Relaxed structures from a DFT study of Ti on Ga's site in InGaAs2 (P-4m2)

They can include metastable forms and reference structures, such as a clean host or a free molecule. Learned potentials proposed many of the starting structures, and made any amorphous part.

A periodic cell (As128Ga63In64Ti, charge +1), relaxed in HSE06:
256
Lattice="-16.6389 0 11.8529 16.6389 0 11.8529 0 16.6389 -11.8529" pbc="T T T"
As -0.009 14.55 -10.258
As 2.079 16.625 -7.555
As -2.09 16.631 -7.522
In -0.006 12.473 -5.93
In -4.172 16.637 -5.919
As 0 6.238 -4.33
As -4.161 10.398 -4.332
As -0.001 10.398 -4.332
As 4.159 10.398 -4.332
As -8.324 14.561 -4.327
As -4.164 14.556 -4.331
As 0.002 14.556 -4.338
As 4.156 14.556 -4.338
As 8.322 14.556 -4.331
Ga -2.076 6.243 -2.96
Ga 2.079 6.247 -2.966
Ga -6.24 10.399 -2.964
Ga -2.082 10.403 -2.966
Ga 2.079 10.404 -2.967
Ga 6.24 10.403 -2.966
Ga -6.244 14.558 -2.961
Ga -2.084 14.563 -2.967
Ga 2.079 14.563 -2.965
Ga 6.242 14.563 -2.967
Ga 10.402 14.558 -2.961
As -2.084 8.323 -1.596
As 2.079 8.324 -1.597
As -6.239 12.478 -1.595
As -2.079 12.483 -1.6
As 2.079 12.483 -1.599
As 6.237 12.483 -1.6
In -4.166 4.165 0.003
In 0.003 4.179 -0.007
In 4.155 4.179 -0.007
In -4.163 8.324 -0.001
In -0.003 8.331 -0.008
In 4.161 8.331 -0.007
In 8.321 8.324 -0.001
In -8.318 12.475 -0.001
In -4.159 12.482 -0.003
In -0.001 12.484 -0.004
In 4.159 12.485 -0.004
In 8.317 12.482 -0.002
In 12.476 12.475 -0.001
In -12.483 16.619 -0.007
In -8.314 16.633 0.003
In 12.473 16.633 0.003
As -4.18 2.08 1.592
As -0.016 2.08 1.628
As 4.174 2.08 1.629
As -8.323 6.239 1.594
As -4.166 6.244 1.595
As -0.008 6.249 1.595
As 4.167 6.249 1.595
As 8.325 6.244 1.595
As -12.479 10.394 1.593
As -8.32 10.396 1.594
As -4.161 10.402 1.594
As -0.002 10.404 1.593
As 4.16 10.404 1.593
As 8.319 10.402 1.594
As 12.478 10.396 1.594
As -12.472 14.55 1.595
As -8.314 14.555 1.595
As -4.158 14.559 1.594
As 0 14.56 1.595
As 4.159 14.56 1.595
As 8.316 14.559 1.594
As 12.473 14.555 1.595
Ga 2.079 6.294 2.938
Ga -14.56 14.505 2.937
Ga -2.135 2.08 2.989
Ti 2.079 2.081 2.963
Ga -6.246 6.241 2.965
Ga 10.404 6.241 2.965
Ga -2.092 6.251 2.963
Ga 6.25 6.251 2.963
Ga -10.398 10.393 2.961
Ga -6.24 10.399 2.963
Ga -2.082 10.405 2.961
Ga 2.079 10.414 2.956
Ga 6.241 10.405 2.961
Ga 10.399 10.399 2.963
Ga -10.389 14.548 2.963
Ga 14.547 14.548 2.963
Ga -6.234 14.557 2.965
Ga -2.079 14.56 2.963
Ga 2.079 14.562 2.961
Ga 6.238 14.56 2.963
Ga 10.393 14.557 2.965
As -6.245 4.161 4.333
As -2.09 4.168 4.331
As 2.079 4.175 4.299
As 6.248 4.168 4.331
As -10.4 8.317 4.332
As -6.243 8.32 4.332
As -2.085 8.325 4.331
As 2.079 8.339 4.334
As 6.243 8.325 4.331
As 10.402 8.32 4.332
As -14.56 12.46 4.334
As -10.396 12.473 4.331
As -6.237 12.479 4.332
As -2.08 12.482 4.332
As 2.079 12.485 4.332
As 6.239 12.482 4.332
As 10.396 12.479 4.332
As 14.554 12.473 4.331
As -10.391 16.631 4.331
In -8.325 0 5.93
In -0.02 0.004 5.933
In 4.179 0.004 5.934
In -12.481 4.16 5.925
In -8.325 4.16 5.93
In -4.172 4.162 5.934
In -0.021 4.156 5.934
In 4.179 4.157 5.934
In 8.331 4.162 5.934
In 12.484 4.16 5.93
In -12.479 8.318 5.926
In -8.323 8.318 5.928
In -4.165 8.322 5.927
In -0.006 8.325 5.923
In 4.165 8.325 5.923
In 8.323 8.322 5.927
In 12.481 8.318 5.928
In 16.638 8.318 5.926
In -12.474 12.474 5.923
In -8.316 12.477 5.927
In -4.158 12.481 5.928
In -0.001 12.48 5.926
In 4.16 12.48 5.926
In 8.316 12.481 5.928
In 12.474 12.477 5.926
In -8.308 16.637 5.934
As -12.48 2.08 7.521
As -8.324 2.08 7.525
As -4.165 2.08 7.523
As 0.003 2.08 7.524
As 4.156 2.08 7.524
As 8.323 2.08 7.523
As 12.482 2.08 7.525
As -12.481 6.238 7.523
As -8.324 6.238 7.526
As -4.164 6.243 7.522
As 0.002 6.243 7.515
As 4.156 6.243 7.515
As 8.322 6.243 7.522
As 12.482 6.238 7.525
As -8.319 10.398 7.521
As -4.161 10.4 7.521
As -0.001 10.401 7.521
As 4.159 10.401 7.52
As 8.32 10.4 7.521
As -4.157 14.561 7.525
As 0 14.56 7.523
As 4.158 14.56 7.523
Ga -10.404 2.08 8.891
Ga -6.245 2.08 8.893
Ga -2.088 2.08 8.892
Ga 2.079 2.08 8.898
Ga 6.246 2.08 8.892
Ga 10.403 2.08 8.893
Ga 14.562 2.08 8.891
Ga -10.404 6.243 8.893
Ga -6.244 6.241 8.892
Ga -2.084 6.235 8.886
Ga 2.079 6.236 8.888
Ga 6.242 6.236 8.886
Ga 10.402 6.241 8.892
Ga -6.24 10.399 8.889
Ga -2.082 10.396 8.887
Ga 2.079 10.395 8.886
Ga 6.24 10.396 8.887
Ga -2.076 14.556 8.893
Ga 2.079 14.552 8.887
Ga 6.235 14.556 8.893
As -10.397 0.003 10.264
As -6.239 0 10.258
As -2.079 0.001 10.256
As 2.079 0 10.258
As 6.238 0.001 10.256
As 10.398 0 10.258
As -14.56 4.156 10.256
As -10.397 4.157 10.265
As -6.239 4.16 10.258
As -2.079 4.159 10.256
As 2.079 4.16 10.258
As 6.238 4.159 10.256
As 10.398 4.16 10.258
As 14.555 4.157 10.264
As -10.397 8.323 10.257
As -6.239 8.32 10.258
As -2.079 8.316 10.253
As 2.079 8.316 10.254
As 6.237 8.316 10.254
As 10.398 8.32 10.258
As -6.241 12.478 10.258
As -2.084 12.476 10.257
As 2.079 12.475 10.256
As 6.242 12.476 10.257
In -0.001 8.314 11.849
In 4.159 8.314 11.849
In -0.003 12.467 11.845
In 4.161 12.467 11.845
In 0.003 16.619 11.845
In -4.16 0 11.853
In -0.001 0.001 11.854
In 4.16 0.001 11.854
In 8.318 0 11.853
In -8.315 4.165 11.856
In -4.16 4.16 11.853
In -0.001 4.159 11.854
In 4.16 4.159 11.854
In 8.318 4.16 11.853
In -4.159 8.317 11.851
In 8.317 8.317 11.851
As -8.301 2.08 13.445
As -4.155 2.08 13.447
As 0 2.08 13.448
As 4.158 2.08 13.448
As 8.313 2.08 13.447
As -4.158 6.239 13.447
As 0 6.238 13.448
As 4.159 6.238 13.447
As -0.002 10.394 13.446
Ga -10.345 2.08 14.842
Ga -6.226 2.08 14.824
Ga -2.077 2.08 14.817
Ga 2.079 2.08 14.816
Ga 6.236 2.08 14.817
Ga 10.384 2.08 14.824
Ga -2.079 6.238 14.816
Ga 2.079 6.236 14.814
Ga 6.238 6.238 14.816
Ga -2.082 10.393 14.814
Ga 2.079 10.385 14.808
As -6.235 -0.001 16.186
As -2.079 0 16.184
As 2.079 0.001 16.184
As 6.238 0 16.184
As 10.394 -0.001 16.186
As -6.235 4.161 16.186
As -2.079 4.159 16.184
As 2.079 4.159 16.184
As 6.238 4.159 16.184
As -2.08 8.317 16.185
As 2.079 8.314 16.185
In -4.155 0 17.783
In 0 -0.001 17.778
In 4.158 -0.001 17.778
In 0 4.16 17.778
As -0.001 2.08 19.373
Ga 2.079 2.08 20.734
As -2.084 0.003 22.117
As 2.079 0.003 22.108

A periodic cell (As128Ga63In64Ti, net moment 1 μB), relaxed in HSE06:
256
Lattice="-16.6389 0 11.8529 16.6389 0 11.8529 0 16.6389 -11.8529" pbc="T T T"
As -0.002 14.551 -10.257
As 2.08 16.567 -7.535
In 0 8.316 -5.924
In -0.003 12.474 -5.927
In -4.165 16.636 -5.925
In -0.002 16.629 -5.933
In 4.161 16.629 -5.932
As 0.001 6.238 -4.326
As -4.161 10.4 -4.332
As -0.002 10.397 -4.33
As 4.16 10.397 -4.33
As -8.32 14.558 -4.331
As -4.162 14.557 -4.331
As -0.004 14.554 -4.332
As 4.162 14.554 -4.332
As 8.321 14.557 -4.331
Ga -2.082 6.243 -2.963
Ga 2.079 6.236 -2.953
Ga -6.24 10.399 -2.963
Ga -2.082 10.4 -2.964
Ga 2.079 10.399 -2.963
Ga 6.241 10.4 -2.964
Ga -10.399 14.557 -2.962
Ga -6.24 14.557 -2.963
Ga -2.083 14.558 -2.964
Ga 2.079 14.56 -2.967
Ga 6.241 14.558 -2.964
Ga 10.399 14.557 -2.962
As -2.083 8.322 -1.595
As 2.079 8.321 -1.593
As -6.24 12.478 -1.594
As -2.082 12.48 -1.596
As 2.079 12.481 -1.597
As 6.24 12.479 -1.596
As -10.394 16.636 -1.594
In -4.167 4.162 0.001
In -0.012 4.161 0.005
In 4.17 4.161 0.006
In -8.32 8.319 0.001
In -4.161 8.321 0.001
In -0.003 8.324 -0.002
In 4.162 8.324 -0.002
In 8.319 8.32 0.001
In -8.319 12.479 0.001
In -4.16 12.479 0.001
In -0.001 12.483 -0.003
In 4.16 12.483 -0.003
In 8.318 12.479 0.001
In 12.478 12.479 0.001
In -8.313 16.637 0
In 12.472 16.637 0.001
As -4.204 2.08 1.592
As -0.073 2.08 1.608
As 4.231 2.081 1.609
As -8.323 6.238 1.594
As -4.163 6.241 1.596
As -0.002 6.249 1.596
As 4.16 6.249 1.595
As 8.322 6.241 1.596
As -12.48 10.394 1.593
As -8.32 10.399 1.596
As -4.16 10.4 1.596
As -0.001 10.406 1.593
As 4.159 10.405 1.594
As 8.318 10.4 1.596
As 12.479 10.399 1.596
As -12.478 14.551 1.596
As -8.317 14.558 1.596
As -4.158 14.561 1.594
As 0 14.562 1.594
As 4.158 14.562 1.594
As 8.316 14.56 1.594
As 12.476 14.558 1.596
Ga -2.139 2.08 2.958
Ti 2.079 2.08 2.964
Ga -6.244 6.238 2.963
Ga -2.083 6.243 2.963
Ga 6.241 6.242 2.963
Ga 2.079 6.3 2.967
Ga -10.401 10.396 2.963
Ga -6.24 10.399 2.963
Ga -2.079 10.403 2.963
Ga 2.079 10.426 2.96
Ga 6.238 10.402 2.964
Ga 10.398 10.399 2.963
Ga 14.559 10.397 2.963
Ga -14.56 14.501 2.968
Ga -10.397 14.557 2.963
Ga -6.237 14.56 2.963
Ga -2.079 14.561 2.963
Ga 2.079 14.569 2.962
Ga 6.237 14.561 2.963
Ga 10.395 14.56 2.963
Ga 14.557 14.558 2.963
As -2.09 -0.001 4.331
As -6.246 4.16 4.333
As -2.09 4.161 4.33
As 2.079 4.234 4.318
As 6.248 4.161 4.33
As -10.401 8.317 4.332
As -6.241 8.319 4.33
As -2.082 8.323 4.331
As 6.24 8.322 4.331
As 10.399 8.319 4.331
As 2.079 8.363 4.335
As -14.56 12.437 4.334
As -10.399 12.477 4.33
As -6.239 12.48 4.33
As -2.079 12.482 4.333
As 2.079 12.496 4.334
As 6.238 12.482 4.333
As 10.398 12.479 4.331
As 14.557 12.477 4.33
In -8.324 -0.001 5.929
In -12.481 4.159 5.93
In -8.324 4.16 5.929
In -4.164 4.163 5.928
In -0.002 4.172 5.92
In 4.16 4.171 5.92
In 8.323 4.162 5.928
In 12.482 4.161 5.929
In -12.48 8.316 5.929
In -8.32 8.319 5.926
In -4.161 8.321 5.925
In -0.003 8.326 5.926
In 4.161 8.326 5.926
In 8.319 8.32 5.926
In 12.478 8.32 5.926
In -12.477 12.474 5.925
In -8.319 12.479 5.925
In -4.161 12.48 5.926
In -0.001 12.484 5.93
In 4.159 12.484 5.93
In 8.319 12.479 5.926
In 12.478 12.479 5.925
In -8.316 16.636 5.928
As -12.481 2.08 7.527
As -8.321 2.08 7.523
As -4.161 2.08 7.519
As 0.005 2.081 7.506
As 4.154 2.081 7.506
As 8.319 2.08 7.519
As 12.48 2.08 7.524
As -12.482 6.237 7.527
As -8.32 6.241 7.522
As -4.163 6.242 7.522
As -0.004 6.246 7.521
As 4.162 6.245 7.521
As 8.321 6.242 7.522
As 12.479 6.241 7.522
As -8.319 10.399 7.52
As -4.162 10.4 7.52
As -0.002 10.403 7.524
As 4.16 10.403 7.523
As 8.32 10.399 7.521
As -4.16 14.558 7.522
As 0.001 14.562 7.527
As 4.157 14.562 7.527
Ga -14.56 2.08 8.898
Ga -10.4 2.08 8.893
Ga -6.239 2.08 8.889
Ga -2.076 2.08 8.88
Ga 2.079 2.081 8.882
Ga 6.234 2.08 8.88
Ga 10.397 2.08 8.889
Ga 14.559 2.08 8.893
Ga -10.399 6.242 8.89
Ga -6.24 6.241 8.891
Ga -2.083 6.241 8.889
Ga 2.079 6.24 8.886
Ga 6.241 6.241 8.889
Ga 10.399 6.242 8.891
Ga -6.241 10.399 8.89
Ga -2.083 10.4 8.889
Ga 2.079 10.4 8.89
Ga 6.241 10.399 8.889
Ga -2.082 14.557 8.89
Ga 2.079 14.564 8.9
As -6.237 -0.001 10.256
As -2.078 0.002 10.252
As 2.079 0.002 10.253
As 6.236 0.002 10.252
As 10.395 -0.001 10.256
As -14.559 4.155 10.273
As -10.394 4.163 10.258
As -6.237 4.161 10.256
As -2.078 4.158 10.252
As 2.079 4.159 10.253
As 6.236 4.158 10.252
As 10.395 4.161 10.256
As 14.552 4.163 10.258
As -10.398 8.322 10.257
As -6.24 8.32 10.259
As -2.082 8.32 10.257
As 2.079 8.318 10.256
As 6.24 8.319 10.257
As 10.399 8.32 10.259
As -6.241 12.478 10.259
As -2.083 12.477 10.258
As 2.079 12.479 10.26
As 6.241 12.477 10.258
As -2.087 16.636 10.258
In 0 0.001 11.849
In 4.158 0.001 11.85
In 0 4.16 11.85
In 4.158 4.159 11.849
In -12.469 -0.001 11.859
In -4.156 0 11.85
In 8.314 0 11.85
In 16.627 0 11.859
In -8.314 4.162 11.853
In -4.156 4.16 11.85
In 8.315 4.159 11.85
In -4.161 8.32 11.854
In -0.002 8.316 11.85
In 4.16 8.316 11.85
In -0.003 12.475 11.851
In 4.162 12.475 11.851
As -8.277 2.08 13.444
As -4.144 2.08 13.446
As 0.004 2.08 13.445
As 4.155 2.08 13.446
As 8.302 2.08 13.446
As -4.158 6.239 13.447
As 0 6.237 13.446
As 4.158 6.237 13.446
As -0.001 10.394 13.446
Ga -10.341 2.08 14.811
Ga -6.214 2.08 14.819
Ga -2.071 2.08 14.817
Ga 2.079 2.08 14.816
Ga 6.229 2.08 14.817
Ga 10.372 2.08 14.82
Ga -6.237 6.239 14.816
Ga -2.079 6.238 14.816
Ga 2.079 6.23 14.815
Ga 6.237 6.238 14.816
Ga 2.079 10.373 14.813
As -10.391 -0.001 16.183
As -6.234 0 16.186
As -2.078 0.001 16.186
As 2.079 0.005 16.187
As 6.236 0 16.186
As 10.393 -0.001 16.186
As -6.235 4.16 16.186
As -2.078 4.16 16.186
As 2.079 4.156 16.187
As 6.236 4.159 16.186
As -2.079 8.318 16.185
As 2.079 8.303 16.186
In -4.157 0 17.782
In 0 0.001 17.783
In 4.158 0.001 17.783
In 0 4.159 17.783
As 0 2.081 19.379
As 2.079 0.006 22.127

A periodic cell (As128Ga63In64Ti, charge +1), relaxed in DD-r2SCAN (8% exact exchange):
256
Lattice="-16.578 0 11.8196 16.578 0 11.8196 0 16.578 -11.8196" pbc="T T T"
As -0.008 14.497 -10.225
As -2.081 16.571 -7.504
As 2.072 16.558 -7.532
In -0.001 8.287 -5.91
In -0.006 12.427 -5.912
In -4.156 16.576 -5.903
In 8.3 16.576 -5.903
As 0 6.215 -4.313
As -4.146 10.36 -4.315
As -0.001 10.359 -4.315
As 4.144 10.359 -4.315
As -8.293 14.507 -4.312
As -4.148 14.502 -4.315
As 0.002 14.501 -4.32
As 4.142 14.501 -4.32
As 8.292 14.503 -4.315
Ga -2.069 6.221 -2.952
Ga 2.072 6.223 -2.956
Ga -6.217 10.361 -2.955
Ga -2.074 10.364 -2.957
Ga 2.072 10.365 -2.957
Ga 6.218 10.364 -2.957
Ga -6.22 14.504 -2.952
Ga -2.077 14.509 -2.957
Ga 2.072 14.509 -2.955
Ga 6.22 14.509 -2.957
Ga 10.364 14.504 -2.952
As -2.076 8.292 -1.594
As 2.072 8.292 -1.595
As -6.216 12.433 -1.594
As -2.071 12.437 -1.598
As 2.072 12.436 -1.597
As 6.215 12.437 -1.598
In -4.152 4.15 0.003
In 0 4.164 -0.008
In 4.144 4.164 -0.008
In -4.148 8.293 0
In -0.003 8.3 -0.007
In 4.146 8.3 -0.007
In 8.291 8.293 0
In -8.287 12.429 0
In -4.144 12.436 -0.002
In -0.001 12.439 -0.003
In 4.144 12.439 -0.003
In 8.287 12.436 -0.002
In 12.43 12.429 0
In -12.434 16.558 -0.008
In -8.283 16.572 0.003
In 12.426 16.572 0.003
As -4.167 2.072 1.591
As -0.021 2.072 1.622
As 4.164 2.072 1.622
As -8.292 6.216 1.594
As -4.15 6.221 1.595
As -0.008 6.225 1.595
As 4.151 6.225 1.595
As 8.294 6.221 1.595
As -12.433 10.356 1.593
As -8.289 10.358 1.594
As -4.145 10.364 1.594
As -0.002 10.366 1.593
As 4.145 10.366 1.593
As 8.289 10.364 1.594
As 12.433 10.358 1.594
As -12.427 14.497 1.595
As -8.284 14.502 1.595
As -4.142 14.506 1.594
As 0 14.507 1.594
As 4.144 14.507 1.594
As 8.286 14.506 1.594
As 12.427 14.502 1.595
Ga 2.072 6.273 2.933
Ga 2.072 10.377 2.948
Ga -14.506 14.449 2.933
Ga -2.129 2.072 2.977
Ti 2.072 2.072 2.955
Ga -10.363 6.215 2.955
Ga -6.223 6.218 2.957
Ga -2.084 6.228 2.955
Ga 6.227 6.227 2.955
Ga 10.366 6.218 2.957
Ga -10.36 10.356 2.953
Ga -6.217 10.361 2.955
Ga -2.074 10.367 2.953
Ga 6.218 10.367 2.953
Ga 10.361 10.361 2.955
Ga -10.351 14.495 2.955
Ga -6.212 14.504 2.957
Ga -2.071 14.507 2.955
Ga 2.072 14.51 2.954
Ga 6.215 14.507 2.955
Ga 10.355 14.504 2.957
Ga 14.494 14.495 2.955
As -6.222 4.146 4.317
As -2.081 4.152 4.315
As 2.072 4.165 4.288
As 6.225 4.152 4.315
As -10.362 8.286 4.316
As -6.22 8.289 4.317
As -2.077 8.294 4.315
As 2.072 8.311 4.32
As 6.22 8.294 4.315
As 10.364 8.289 4.317
As -14.506 12.411 4.32
As -10.358 12.428 4.315
As -6.214 12.433 4.317
As -2.072 12.436 4.316
As 2.072 12.44 4.317
As 6.216 12.436 4.316
As 10.358 12.433 4.317
As 14.501 12.428 4.315
As -10.353 16.571 4.315
In -8.295 0 5.913
In -0.02 0 5.919
In 4.164 0 5.919
In -12.435 4.145 5.909
In -8.295 4.145 5.913
In -4.156 4.147 5.917
In -0.02 4.144 5.919
In 4.164 4.144 5.919
In 8.3 4.146 5.917
In 12.438 4.145 5.913
In -12.434 8.288 5.91
In -8.292 8.288 5.912
In -4.149 8.292 5.91
In -0.006 8.296 5.907
In 4.15 8.296 5.907
In 8.293 8.292 5.91
In 12.435 8.288 5.912
In -12.428 12.427 5.907
In -8.285 12.431 5.91
In -4.143 12.435 5.912
In -0.001 12.435 5.91
In 4.145 12.435 5.91
In 8.286 12.435 5.912
In 12.429 12.431 5.91
As -12.434 2.072 7.504
As -8.292 2.072 7.507
As -4.148 2.072 7.505
As 0.003 2.072 7.505
As 4.141 2.072 7.505
As 8.292 2.072 7.505
As 12.436 2.072 7.507
As -12.435 6.215 7.506
As -8.293 6.215 7.508
As -4.148 6.22 7.505
As 0.002 6.222 7.5
As 4.142 6.222 7.5
As 8.292 6.22 7.505
As 12.436 6.215 7.508
As -8.289 10.36 7.504
As -4.146 10.362 7.504
As -0.001 10.363 7.504
As 4.144 10.363 7.504
As 8.289 10.362 7.505
As -4.142 14.507 7.508
As 0 14.507 7.506
As 4.143 14.507 7.506
Ga -10.365 2.072 8.865
Ga -6.221 2.072 8.868
Ga -2.079 2.072 8.867
Ga 2.072 2.072 8.872
Ga 6.223 2.072 8.867
Ga 10.365 2.072 8.868
Ga 14.508 2.072 8.865
Ga -10.365 6.221 8.867
Ga -6.22 6.218 8.867
Ga -2.077 6.213 8.863
Ga 2.072 6.213 8.865
Ga 6.22 6.213 8.863
Ga 10.364 6.218 8.867
Ga -6.217 10.361 8.865
Ga -2.074 10.358 8.863
Ga 2.072 10.357 8.862
Ga 6.218 10.358 8.863
Ga -2.069 14.501 8.867
Ga 2.072 14.499 8.863
Ga 6.213 14.501 8.867
As -10.357 0.002 10.23
As -6.215 0 10.226
As -2.071 0.001 10.224
As 2.072 0 10.226
As 6.215 0.001 10.224
As 10.359 0 10.226
As -14.506 4.141 10.225
As -10.357 4.142 10.23
As -6.215 4.145 10.226
As -2.071 4.144 10.224
As 2.072 4.144 10.226
As 6.215 4.143 10.224
As 10.359 4.145 10.226
As 14.5 4.142 10.231
As -10.359 8.292 10.225
As -6.216 8.29 10.225
As -2.071 8.285 10.222
As 2.072 8.286 10.223
As 6.215 8.285 10.222
As 10.36 8.29 10.226
As -6.218 12.433 10.225
As -2.076 12.43 10.225
As 2.072 12.43 10.225
As 6.219 12.43 10.225
In -4.144 -0.001 11.82
In -0.001 0.001 11.821
In 4.144 0.001 11.821
In 8.287 -0.001 11.82
In -4.144 4.145 11.82
In -0.001 4.144 11.821
In 4.144 4.144 11.821
In 8.287 4.145 11.82
In -8.283 4.15 11.823
In -4.144 8.287 11.818
In -0.001 8.284 11.817
In 4.144 8.284 11.817
In 8.287 8.287 11.818
In -0.003 12.422 11.813
In 4.146 12.422 11.813
In 0 16.558 11.811
As -8.267 2.072 13.41
As -4.138 2.072 13.413
As 0.001 2.072 13.414
As 4.143 2.072 13.414
As 8.282 2.072 13.413
As -4.142 6.216 13.414
As 0 6.215 13.414
As 4.144 6.215 13.414
As -0.002 10.356 13.412
Ga -10.305 2.072 14.797
Ga -6.201 2.072 14.782
Ga -2.069 2.072 14.776
Ga 2.072 2.072 14.775
Ga 6.212 2.072 14.776
Ga 10.345 2.072 14.783
Ga -2.071 6.215 14.775
Ga 2.072 6.213 14.773
Ga 2.072 10.345 14.767
Ga -2.074 10.355 14.773
As -6.212 -0.001 16.137
As -2.071 0 16.136
As 2.072 0.001 16.136
As 6.215 0 16.136
As 10.356 -0.001 16.137
As -6.212 4.146 16.137
As -2.071 4.144 16.136
As 2.072 4.143 16.136
As 6.215 4.144 16.136
As -2.072 8.286 16.136
As 2.072 8.282 16.136
In -4.14 0 17.733
In 0 0 17.729
In 4.143 0 17.729
In 0 4.145 17.729
As -0.001 2.072 19.324
Ga 2.072 2.072 20.677
As -2.078 0.002 22.05
As 2.072 0.003 22.044
